Relaxed crystal structures

PbI2 (Cmmm), relaxed in PBE:
{"group": "Cmmm", "cell": {"a": 6.536, "b": 34.115, "c": 6.397}, "sites": [["Pb", "2a", 0, 0, 0], ["Pb", "4j", 0, 0.1007, 0.5], ["Pb", "4j", 0, 0.3037, 0.5], ["I", "2b", 0.5, 0, 0], ["I", "2d", 0, 0, 0.5], ["I", "4i", 0, 0.0956, 0], ["I", "4j", 0, 0.1942, 0.5], ["I", "4j", 0, 0.395, 0.5], ["I", "4i", 0, 0.2994, 0]]}
